Relaxed surfaces of LiPd2Sb2 (P-6m2)

Miller indices refer to the conventional cell with roughly a = 4.3 Å, c = 5.7 Å. A slab's termination, or an adsorbate's site, needn't be the most stable one. Unless it was free, the lattice is the bulk crystal's, which may come from another functional.

A (10-11) slab (5 Li, 10 Pd and 10 Sb atoms), relaxed in r2SCAN with the first 10 atoms held:
25
Lattice="4.3406 0 0 2.1703 6.7589 0 0 0 28.599" pbc="T T F"
Li 2.17 1.184 11.826
Pd 2.17 6.08 12.087
Sb 2.17 3.518 13.388
Pd 4.341 1.653 13.648
Sb 4.341 6.549 13.909
Li 2.17 5.852 14.95
Pd 4.341 3.989 15.211
Sb 4.341 1.427 16.512
Pd 4.341 6.322 16.772
Sb 2.17 4.458 17.033
Sb 4.341 0.504 7.38
Sb 2.17 4.223 7.399
Pd 4.341 5.678 7.718
Li 4.341 3.072 8.303
Pd 2.17 1.293 9.145
Pd 2.17 3.814 10.318
Sb 4.341 5.502 10.365
Sb 4.341 1.962 10.69
Pd 2.17 2.01 18.158
Li 4.341 3.526 18.381
Sb 4.341 6.299 19.503
Pd 4.341 1.115 19.802
Pd 2.17 4.657 19.789
Sb 4.341 3.483 21.066
Li 2.17 1.883 21.169
